Relaxed structures: amorphous In67Ga25Si8 oxide

A learned potential made each cell by melting and quenching, and DFT then relaxed it at 0 K.

A cell of the glass, with its volume free (Ga10In26O60Si3), relaxed in r2SCAN+rVV10:
99
Lattice="10.8448 0 0 0 10.8448 0 0 0 10.8448" pbc="T T T"
O 5.095 8.17 0.294
O 10.497 7.053 0.37
O 8.607 4.778 0.826
In 7.102 8.982 0.918
O 9.769 1.281 1.121
O 6.74 2.354 1.226
O 0.356 3.795 1.242
O 3.046 5.099 1.34
O 5.768 5.481 1.314
Ga 7.434 6.093 1.317
Si 2.184 9.193 1.45
O 9.142 9.492 1.383
O 3.167 10.45 1.397
In 5.081 3.569 1.633
In 4.211 6.834 1.671
Ga 10.061 7.925 2.037
O 0.677 9.483 2.001
O 3.58 2.276 2.067
O 6.492 10.507 2.082
Ga 9.881 4.681 2.151
Ga 10.613 0.217 2.445
In 1.989 3.455 2.392
O 8.054 7.371 2.466
O 2.76 8.064 2.466
In 8.131 1.89 2.655
O 10.475 6.186 3.011
In 3.195 0.589 3.247
O 1.142 1.327 3.163
O 8.948 3.686 3.453
O 4.83 7.008 3.659
Si 6.267 10.456 3.682
O 9.49 0.773 3.882
O 5.455 3.786 3.857
O 4.727 10.061 4.007
O 6.685 1.162 4.079
O 10.048 8.687 4.108
O 1.376 3.781 4.347
Ga 3.501 8.196 4.325
O 7.28 9.471 4.485
Ga 5.299 5.481 4.597
In 8.165 7.561 4.569
O 2.34 9.85 4.625
In 0.654 5.701 4.811
O 1.903 7.271 4.866
O 7.051 5.916 5.045
O 3.519 1.642 5.09
In 0.29 1.85 5.09
Ga 0.8 8.933 5.132
In 8.367 4.379 5.399
In 5.564 2.222 5.522
In 8.947 10.297 5.541
O 3.993 5.234 5.86
O 9.698 6.149 5.886
In 2.867 3.468 6.037
O 0.151 10.727 6.049
O 3.96 8.263 6.183
O 9.869 3.18 6.281
In 3.722 10.367 6.267
O 5.521 0.4 6.556
O 7.013 3.323 6.594
O 8.634 8.36 6.594
O 1.439 5.048 6.746
O 0.481 8.135 6.785
O 1.322 2.219 7.009
Si 9.9 7.411 7.011
In 2.928 6.695 7.101
O 8.229 0.423 7.168
O 4.241 2.836 7.532
Ga 0.511 3.816 7.773
In 8.609 2.35 7.879
In 0.822 0.181 8.145
O 2.867 10.527 8.161
In 6.543 10.627 8.181
In 5.741 3.971 8.482
O 10.008 6.894 8.527
O 4.426 5.83 8.65
O 5.417 8.934 8.57
O 7.201 5.444 8.717
O 9.889 3.886 8.972
O 1.949 6.712 9.014
O 9.993 1.239 9.078
O 6.936 2.26 9.118
In 3.312 1.961 9.272
O 1.709 3.654 9.304
In 5.989 7.095 9.254
O 10.799 9.437 9.268
In 9.019 5.669 9.794
Ga 0.622 7.771 9.778
O 4.885 0.609 9.891
In 3.872 9.623 9.939
In 2.95 5.135 10.047
O 1.629 1.06 10.086
O 7.415 10.54 10.21
O 4.48 3.504 10.286
In 9.525 10.525 10.443
In 0.165 2.519 10.463
Ga 6.439 1.308 10.627
O 7.615 7.25 10.648
O 2.18 8.611 10.772

A cell of the glass, with its volume free (Ga10In26O60Si3), relaxed in r2SCAN+rVV10:
99
Lattice="10.8337 0 0 0 10.8337 0 0 0 10.8337" pbc="T T T"
O 9.163 4.578 0.046
Ga 4.123 1.417 0.133
O 3.058 10.713 0.142
O 5.739 0.506 0.162
O 1.645 8.367 0.347
O 5.017 7.991 0.36
O 6.072 4.656 0.534
Ga 7.721 3.611 0.832
O 1.48 4.199 1.063
Si 8.617 7.605 1.315
O 0.906 1.376 1.458
Ga 2.51 5.958 1.556
O 8.233 0.396 1.69
O 4.064 2.351 1.729
O 7.341 8.519 1.746
In 10.379 4.79 1.816
O 9.87 8.629 1.773
In 2.791 9.443 1.76
Ga 5.091 3.994 2.064
Ga 5.458 8.26 2.102
O 6.546 2.767 2.234
O 8.636 6.264 2.219
O 0.826 6.362 2.219
O 8.876 3.436 2.321
In 6.047 0.757 2.427
In 9.913 1.673 2.387
In 2.143 2.804 2.523
O 3.512 7.408 2.486
O 3.472 4.75 2.713
O 4.751 9.919 2.68
In 8.665 9.728 3.254
O 1.541 9.556 3.379
O 0.32 3.331 3.466
In 0.386 7.86 3.473
O 5.935 5.052 3.572
O 5.925 7.683 3.808
O 10.124 0.237 3.857
O 2.482 1.311 4.091
In 4.249 6.305 4.176
In 7.703 6.539 4.165
O 7.028 10.557 4.198
O 5.177 1.77 4.273
In 6.81 3.317 4.417
O 9.293 8.019 4.423
Ga 0.986 0.142 4.608
O 8.358 2.114 5.037
In 5.457 9.411 5.036
Si 3.819 1.401 5.062
O 8.439 4.82 5.115
O 0.794 6.6 5.131
In 10.082 3.321 5.256
O 3.179 5.26 5.633
O 3.917 10.736 5.708
O 4.085 7.989 5.898
O 0.369 1.506 5.998
O 1.017 9.641 5.995
In 7.877 0.478 6.18
Si 1.657 5.658 6.209
O 6.698 7.014 6.24
O 3.53 2.456 6.257
O 5.963 3.815 6.328
O 0.685 4.342 6.4
In 10.632 7.916 6.578
O 9.204 9.647 6.686
Ga 4.241 4.169 6.931
O 6.406 9.953 6.882
In 7.403 5.199 6.976
In 2.779 9.598 7.068
In 1.67 2.49 7.335
Ga 5.078 7.314 7.338
O 1.755 6.819 7.356
O 9.068 6.917 7.608
In 10.626 10.824 7.697
O 8.954 1.284 7.839
In 7.789 8.607 7.842
O 2.693 4.21 7.968
O 5.012 5.571 8.07
O 1.801 0.446 8.195
O 8.727 4.244 8.173
O 3.82 8.61 8.574
O 0.406 8.781 8.557
O 6.223 7.652 8.856
Ga 9.257 2.696 8.996
O 0.319 2.708 9.153
In 9.598 5.818 9.303
In 2.128 7.411 9.364
O 7.542 9.883 9.583
O 0.703 5.931 9.791
O 3.004 2.372 9.903
In 1.932 4.221 9.886
In 5.47 9.51 9.856
In 5.295 6.142 10.139
O 10.136 0.072 10.164
In 1.318 1.028 10.283
O 8.098 2.22 10.388
Ga 8.211 0.384 10.623
O 3.253 5.9 10.612
O 8.935 7.475 10.557
In 10.593 8.915 10.561

A cell of the glass, with its volume free (Ga10In26O60Si3), relaxed in r2SCAN+rVV10:
99
Lattice="10.7341 0 0 0 10.7341 0 0 0 10.7341" pbc="T T T"
O 4.02 10.405 0.092
Ga 2.231 9.76 0.242
Ga 5.464 7.943 0.469
O 0.692 3.387 0.563
O 5.611 2.798 0.916
O 9.98 5.832 0.947
O 6.654 6.62 0.93
In 10.541 1.528 0.987
Ga 5.845 4.918 1.003
O 1.177 8.242 0.995
Ga 7.412 2.392 1.121
In 8.223 9.624 1.34
In 4.011 1.317 1.429
O 7.738 4.207 1.404
O 2.62 5.107 1.506
In 2.796 7.069 1.715
O 7.453 0.797 1.894
O 10.067 10.45 1.873
O 4.636 8.06 2.15
O 2.388 10.381 2.153
In 1.322 3.895 2.539
In 9.063 5.106 2.689
O 5.292 5.269 2.767
O 2.994 2.647 2.896
O 10.367 2.403 2.993
O 7.028 9.139 2.971
In 0.696 9.377 3.052
In 6.241 7.145 3.241
O 4.693 0.557 3.271
O 2.295 7.89 3.628
In 3.96 9.352 3.591
O 0.175 5.144 3.672
O 8.207 6.679 3.684
In 6.783 0.444 3.814
In 4.556 3.842 4.038
O 6.39 2.666 4.108
O 10.142 8.454 4.301
O 0.747 0.452 4.398
In 2.702 1.211 4.412
Si 10.263 1.546 4.407
O 8.86 0.784 4.738
O 8.622 4.026 4.669
Si 8.99 7.525 4.866
O 4.9 7.752 4.886
O 2.96 4.827 4.969
Si 7.194 3.534 5.262
O 3.178 10.176 5.329
Ga 10.323 4.641 5.358
In 2.978 6.832 5.366
O 10.732 2.649 5.579
O 6.161 4.753 5.635
O 7.853 8.432 5.594
O 3.725 2.505 5.69
O 6.222 10.706 5.784
O 9.55 6.358 5.885
In 8.486 10.264 6.476
O 7.278 2.567 6.58
In 5.93 8.508 6.563
O 0.825 4.824 6.733
In 5.306 1.587 6.832
Ga 3.117 4.094 6.821
O 1.842 7.776 6.835
In 2.522 9.864 7.216
O 3.805 5.83 7.322
Ga 0.428 2.819 7.444
In 0.092 6.741 7.541
O 9.811 8.749 7.617
O 1.17 0.927 7.688
In 5.937 5.15 7.784
O 4.743 3.412 7.857
O 4.32 8.804 7.898
O 9.267 0.718 7.971
O 6.606 7.023 7.968
O 7.055 9.683 8
O 3.814 0.651 8.081
O 2.095 3.298 8.302
O 9.79 3.511 8.419
In 8.077 2.269 8.56
In 3.058 7.269 8.689
In 10.617 10.196 8.943
Ga 2.431 1.506 9.038
In 8.089 8.089 8.97
O 6.155 1.505 9.115
O 9.484 6.455 9.174
O 1.788 9.141 9.16
In 5.375 10.262 9.217
O 7.14 4.11 9.298
O 1.369 6.225 9.541
Ga 5.154 3.047 9.726
In 9.144 4.557 10.174
O 4.646 4.841 10.218
In 2.353 4.392 10.279
O 1.179 0.591 10.37
O 3.383 2.402 10.391
O 9.511 8.828 10.435
Ga 10.686 7.204 10.637
O 3.791 7.574 10.57
O 6.687 9.146 10.56
O 8.832 2.223 10.661

A cell of the glass, with its volume free (Ga9In27O60Si3), relaxed in r2SCAN+rVV10:
99
Lattice="10.8378 0 0 0 10.8378 0 0 0 10.8378" pbc="T T T"
O 5.412 9.8 0.243
O 1.43 2.88 0.359
O 8.088 10.188 0.356
O 0.27 0.12 0.537
O 6.307 1.431 0.617
Ga 0.951 9.18 0.598
O 3.081 5.59 0.834
O 0.643 7.394 1.001
In 8.407 4.983 1.17
O 6.483 6.478 1.244
Ga 1.248 1.314 1.41
O 9.841 3.421 1.534
In 8.26 8.163 1.53
In 3.755 10.248 1.588
O 4.755 3.549 1.65
In 2.633 3.778 1.994
O 2.951 1.219 2.097
Ga 5.599 5.158 2.171
In 2.367 7.161 2.238
O 4.137 8.409 2.329
O 9.206 6.426 2.387
O 1.631 9.421 2.368
In 6.43 2.207 2.554
O 9.462 9.557 2.683
O 7.13 4.212 2.806
O 8.592 1.608 2.964
O 0.473 1.849 3.031
Si 9.867 2.634 2.954
O 1.494 5.294 2.959
O 6.367 0.119 3.278
O 7.05 8.284 3.3
O 4.628 5.998 3.457
Ga 8.235 10.712 3.521
Ga 5.288 7.783 3.595
Ga 0.268 9.258 3.611
In 10.501 5.732 3.926
O 3.018 3.349 4.058
O 9.674 3.649 4.216
O 2.401 7.39 4.362
In 2.146 1.55 4.623
O 10.554 7.784 4.561
O 6.141 2.423 4.652
In 2.936 5.351 4.74
In 8.511 8.016 4.733
O 3.742 0.18 4.781
Ga 5.54 0.659 4.895
O 1.085 10.339 4.913
In 7.497 4.074 4.976
O 8.65 5.885 5.14
O 8.777 10.212 5.22
O 4.946 8.321 5.352
In 2.953 9.116 5.386
O 0.913 5.153 5.754
O 0.502 1.871 5.899
O 5.863 5.049 5.868
In 10.518 0.035 6.427
O 6.08 0.17 6.535
O 7.565 7.867 6.571
In 10.704 3.61 6.672
O 3.531 5.869 6.789
In 5.554 6.971 6.834
O 8.664 3.84 7.013
O 1.746 8.544 6.992
O 3.46 2.334 7.068
In 8.569 6.087 7.229
In 4.67 4.058 7.273
In 1.482 6.526 7.257
In 7.304 9.704 7.542
O 10.355 6.606 7.944
O 9.191 10.371 7.896
In 4.877 0.928 8.055
O 3.854 9.902 8.211
O 6.817 5.598 8.252
O 0.856 0.592 8.381
O 5.948 2.805 8.408
O 0.673 3.629 8.628
O 6.023 8.293 8.606
In 1.83 9.655 8.713
In 2.157 2.243 8.778
In 7.876 3.458 8.948
O 6.665 0.219 9.149
O 3.827 4.47 9.385
O 1.852 6.369 9.36
Ga 4.508 8.897 9.646
O 0.086 8.977 9.734
In 9.729 0.061 9.801
O 3.777 1.514 9.844
O 9.314 2.139 9.776
O 4.359 7.014 9.915
In 6.543 6.614 10.009
In 10.52 6.838 10.022
Si 3.217 5.845 10.064
O 9.587 4.907 10.187
In 5.115 3.024 10.446
Ga 10.605 3.376 10.373
O 8.47 7.381 10.468
O 6.9 4.226 10.655
O 2.765 9.357 10.683
Si 6.666 10.831 10.75

A cell of the glass, with its volume free (Ga10In26O60Si3), relaxed in r2SCAN+rVV10:
99
Lattice="10.8767 0 0 0 10.8767 0 0 0 10.8767" pbc="T T T"
O 10.84 3.8 0.011
O 8.299 4.919 0.398
O 10.016 7.592 0.487
In 6.168 3.978 0.701
O 1.895 9.331 0.788
O 10.487 0.11 1.057
O 2.742 1.214 1.152
In 2.718 7.459 1.249
O 6.895 7.512 1.233
O 7.655 2.315 1.318
In 6.115 9.495 1.298
In 9.563 3.478 1.531
In 8.575 6.389 1.905
In 0.051 9.012 1.929
O 4.772 2.865 2.036
O 3.683 5.771 2.045
O 5.031 0.214 2.209
Si 3.977 1.461 2.209
O 4.422 8.486 2.227
O 7.863 10.212 2.32
In 0.992 1.202 2.419
O 6.642 5.042 2.516
O 1.115 7.353 2.589
Ga 8.119 1.113 2.737
O 1.114 3.273 2.815
O 9.793 1.934 2.978
O 9.725 5.022 3.012
In 5.394 6.696 2.957
O 9.311 7.913 3.186
In 2.672 4.54 3.352
O 0.509 10.401 3.503
O 3.214 1.304 3.683
In 6.182 3.344 3.722
Ga 8.044 9.096 3.824
In 4.459 9.908 3.918
O 6.973 1.501 4.123
O 6.319 8.472 4.128
In 10.863 6.611 4.191
O 4.228 3.774 4.5
In 10.649 3.266 4.556
O 1.963 5.87 4.818
O 4.815 6.41 4.963
O 2.711 9.341 4.973
Ga 0.893 9.847 5.205
O 8.556 10.114 5.231
O 6.766 4.493 5.329
Ga 3.316 2.181 5.441
O 1.737 3.236 5.513
O 5.024 0.07 5.603
In 3.094 7.418 5.642
O 0.171 8.167 5.597
O 9.054 2.79 5.74
O 10.462 5.136 5.666
In 7.013 0.444 6.036
Ga 5.082 4.64 6.068
O 8.277 7.04 6.178
In 8.482 4.922 6.325
In 6.262 7.558 6.305
O 2.594 0.761 6.515
O 4.693 2.815 6.643
O 10.874 10.586 6.679
In 1.395 4.888 6.802
In 9.376 8.82 6.771
O 4.5 8.518 6.852
Ga 3.788 10.238 6.983
O 5.436 5.826 7.447
O 2.371 6.715 7.447
O 7.202 9.296 7.42
In 9.263 2.24 7.725
Ga 1.182 0.693 7.779
O 7.469 1.235 7.878
O 0.41 2.406 7.884
O 8.44 4.122 8.249
O 2.362 9.587 8.331
O 4.726 0.081 8.478
In 4.347 2.321 8.574
O 3.125 4.177 8.603
O 0.47 5.183 8.635
Ga 1.61 7.899 8.687
O 10.588 8.055 8.674
Ga 5.972 9.594 8.787
In 4.03 6.096 8.962
O 2.531 1.579 9.255
O 0.519 0.045 9.485
In 1.395 3.401 9.508
O 8.308 7.13 9.473
In 9.577 5.106 9.625
O 5.364 8.042 9.583
Si 9.522 8.145 9.924
In 7.225 1.357 10.038
O 9.273 1.493 9.95
O 5.671 2.626 10.092
O 2.517 7.047 10.085
O 9.122 9.715 10.052
Ga 6.629 6.932 10.314
In 2.537 10.651 10.271
Si 10.075 0.147 10.364
O 5.496 5.521 10.415
O 6.523 10.367 10.41

A cell of the glass, with its volume free (Ga10In26O60Si3), relaxed in r2SCAN+rVV10:
99
Lattice="10.9358 0 0 0 10.9358 0 0 0 10.9358" pbc="T T T"
O 8.923 7.995 0.016
O 2.961 0.5 0.147
O 0.688 2.923 0.079
In 2.422 7.341 0.106
Si 9.805 6.655 0.328
O 0.332 7.372 0.319
O 0.025 10.505 0.292
O 2.138 5.282 0.612
In 7.08 8.886 0.558
O 6.428 5.004 0.654
O 4.379 6.75 0.762
In 1.122 1.203 1.136
O 5.157 9.464 1.071
Ga 7.345 1.277 1.192
O 8.832 2.359 1.166
In 4.232 4.637 1.374
O 9.604 5.7 1.649
O 8.047 10.471 1.571
Ga 9.876 10.165 1.719
In 4.252 0.193 1.847
In 0.756 4.971 2.067
O 2.459 8.173 2.146
O 5.808 1.6 2.218
O 7.019 7.484 2.164
In 7.492 5.243 2.438
In 4.758 8.092 2.605
O 0.269 3.109 2.745
O 10.196 8.601 2.675
O 10.529 0.575 2.796
O 2.51 0.963 2.772
Ga 9.541 2.326 2.992
O 2.752 4.425 2.994
O 5.532 4.441 3.133
Ga 1.012 8.129 3.261
O 7.904 3.273 3.522
Ga 5.957 2.697 3.73
In 8.419 8.17 3.719
O 4.54 10.062 3.677
O 0.681 6.278 3.82
In 2.03 2.662 3.924
O 8.281 6.137 4.193
O 4.524 6.974 4.265
In 4.003 5.021 4.595
O 6.641 8.706 4.592
O 1.216 9.372 4.635
O 9.685 1.779 4.847
O 4.15 2.821 4.793
In 2.874 10.558 4.752
In 10.677 10.871 5.039
O 6.557 1.521 5.094
O 0.957 3.888 5.322
Si 0.91 5.514 5.287
O 1.651 1.233 5.427
O 9.246 9.352 5.37
In 6.039 10.465 5.424
Ga 8.155 2.256 5.661
Ga 8.694 5.496 5.817
O 2.32 6.038 5.877
In 5.838 7.282 5.892
O 10.503 5.857 6.196
O 4.222 0.058 6.276
O 5.206 5.229 6.338
O 8.013 3.912 6.431
In 4.046 2.06 6.777
O 7.679 6.61 6.954
In 1.087 2.451 7.139
O 10.883 0.593 7.231
O 8.255 1.042 7.18
In 8.642 8.548 7.229
O 6.692 9.399 7.211
O 4.428 7.807 7.379
O 2.883 3.673 7.637
In 3.539 5.882 7.647
In 6.554 4.595 7.896
Si 9.545 0.539 8.11
O 5.546 2.492 8.144
O 10.366 7.805 8.15
In 0.064 5.897 8.318
O 2.59 1.236 8.49
O 0.199 3.786 8.481
Ga 5.392 8.95 8.465
O 9.174 10.015 8.692
In 7.351 1.818 8.941
O 5.068 5.427 9.075
O 2.029 6.047 9.065
O 4.573 10.419 9.139
O 7.851 3.763 9.296
O 9.465 1.489 9.406
Ga 2.742 10.513 9.385
O 1.942 8.923 9.625
In 2.101 3.95 9.798
O 6.344 7.951 9.763
In 10.74 8.989 9.813
In 4.473 1.606 9.858
O 9.803 5.56 10.047
In 9.708 3.41 10.261
Ga 5.778 6.325 10.49
O 6.421 0.995 10.558
O 3.791 3.243 10.849
